Relaxed surfaces of PdMo13S26 (R3)

Miller indices refer to the conventional cell with roughly a = 11.2 Å, c = 18.6 Å. A slab's termination, or an adsorbate's site, needn't be the most stable one. Unless it was free, the lattice is the bulk crystal's, which may come from another functional.

A (0001) slab (26 Mo, 2 Pd and 52 S atoms), relaxed in r2SCAN+rVV10 with the first 40 atoms held:
80
Lattice="11.4758 0 0 -5.7379 9.9384 0 0 0 25.4839" pbc="T T F"
S 8.371 0.775 10.435
S 5.29 1.543 10.408
S 2.224 2.301 10.435
S -0.884 3.077 10.435
S 7.494 3.809 10.408
S 4.43 4.586 10.408
S 1.417 5.265 10.44
S -1.887 6.079 10.44
S 6.619 6.862 10.435
S 3.515 7.634 10.435
S 0.47 8.533 10.44
S -2.631 9.165 10.435
S 0 0 10.457
Pd 0 6.626 11.69
S 1.765 0.505 13.794
S 10.155 1.276 13.794
S 7.042 2.05 13.841
S 3.992 2.815 13.841
S 0.869 3.58 13.817
S -2.19 4.339 13.817
S 6.18 5.074 13.841
S 3.075 5.872 13.817
S -3.072 7.396 13.817
S 5.293 8.157 13.794
S 2.204 8.901 13.817
S -0.885 9.665 13.817
S 0 6.626 13.925
Mo 6.62 0.233 15.366
Mo 3.523 1.003 15.355
Mo 0.446 1.78 15.356
Mo 8.846 2.55 15.355
Mo 5.738 3.313 15.423
Mo 2.63 4.089 15.366
Mo -0.448 4.822 15.411
Mo 7.964 5.617 15.366
Mo 4.845 6.386 15.355
Mo 1.786 7.139 15.411
Mo -1.338 7.916 15.411
Mo -4.419 8.662 15.356
Mo 3.973 9.435 15.356
S 0 0 7.348
S 8.401 0.767 7.317
S 5.293 1.531 7.297
S 2.201 2.279 7.317
S -0.882 3.042 7.317
S 7.503 3.818 7.297
S 4.418 4.589 7.297
S 1.305 5.365 7.344
S -1.745 6.126 7.344
S 6.611 6.892 7.317
S 3.544 7.654 7.317
S 0.439 8.387 7.344
S -2.663 9.181 7.317
Mo 1.768 0.509 8.894
Mo 10.151 1.277 8.894
Mo 7.058 2.036 8.856
Mo 3.972 2.808 8.856
Mo 0.883 3.548 8.866
Mo -2.214 4.314 8.856
Mo 6.184 5.094 8.856
Mo 3.109 5.864 8.856
Mo 0 6.626 8.923
Mo -3.107 7.4 8.866
Mo 5.294 8.153 8.894
Mo 2.224 8.929 8.866
Mo -0.895 9.699 8.856
S 1.758 0.497 16.907
S 10.166 1.274 16.907
S 0.883 3.549 16.934
S -2.224 4.321 16.933
S 3.108 5.851 16.933
S -3.106 7.399 16.934
S 5.29 8.168 16.907
S 2.223 8.929 16.934
S -0.884 9.704 16.933
S 7.143 1.964 16.958
S 3.867 2.771 16.958
S 6.204 5.204 16.958
S 0 6.626 16.958
Pd 5.738 3.313 18.217

A (0001) slab (26 Mo, 2 Pd and 52 S atoms), relaxed in r2SCAN+rVV10 with the first 27 atoms held:
80
Lattice="11.4758 0 0 -5.7379 9.9384 0 0 0 26.3561" pbc="T T F"
Mo 1.786 0.514 11.011
Mo 10.138 1.29 11.011
Mo 7.057 2.036 10.957
Mo 3.973 2.809 10.957
Mo 0.882 3.546 10.966
Mo -2.214 4.316 10.956
Mo 6.184 5.093 10.957
Mo 3.108 5.863 10.956
Mo 0 6.626 11.024
Mo -3.108 7.402 10.966
Mo 5.29 8.134 11.011
Mo 2.226 8.929 10.966
Mo -0.893 9.698 10.956
S 8.371 0.775 12.539
S 5.29 1.543 12.512
S 2.224 2.301 12.539
S -0.884 3.077 12.539
S 7.494 3.809 12.512
S 4.43 4.586 12.512
S 1.417 5.265 12.545
S -1.887 6.079 12.545
S 6.619 6.862 12.539
S 3.515 7.634 12.539
S 0.47 8.533 12.545
S -2.631 9.165 12.539
S 0 0 12.562
Pd 0 6.626 13.794
Pd 0 0 7.332
S 8.407 0.77 9.42
S 5.292 1.531 9.399
S 2.202 2.273 9.42
S -0.885 3.036 9.42
S 7.504 3.818 9.399
S 4.418 4.589 9.399
S 1.304 5.362 9.446
S -1.746 6.128 9.446
S 6.605 6.895 9.42
S 3.551 7.654 9.42
S 0.442 8.386 9.446
S -2.666 9.186 9.42
S 0 0 9.471
S 1.766 0.509 15.916
S 10.151 1.275 15.916
S 7.061 2.031 15.916
S 3.966 2.808 15.916
S 0.873 3.578 15.937
S -2.193 4.335 15.936
S 6.187 5.099 15.916
S 3.08 5.871 15.936
S -3.076 7.393 15.937
S 5.296 8.154 15.916
S 2.203 8.905 15.937
S -0.887 9.67 15.936
S 0 6.626 16.031
Mo 6.619 0.253 17.483
Mo 3.531 1.023 17.474
Mo 0.443 1.782 17.474
Mo 8.825 2.547 17.474
Mo 5.738 3.313 17.466
Mo 2.648 4.079 17.483
Mo -0.446 4.822 17.523
Mo 7.947 5.606 17.483
Mo 4.858 6.369 17.474
Mo 1.785 7.141 17.523
Mo -1.339 7.914 17.523
Mo -4.416 8.663 17.474
Mo 3.973 9.431 17.474
S 1.765 0.508 19.024
S 10.153 1.274 19.024
S 7.059 2.042 19.024
S 3.977 2.804 19.024
S 0.895 3.548 19.048
S -2.226 4.319 19.048
S 6.178 5.092 19.024
S 3.111 5.851 19.048
S -3.113 7.389 19.048
S 5.296 8.155 19.024
S 2.218 8.939 19.048
S -0.885 9.707 19.048
S 0 6.626 19.07
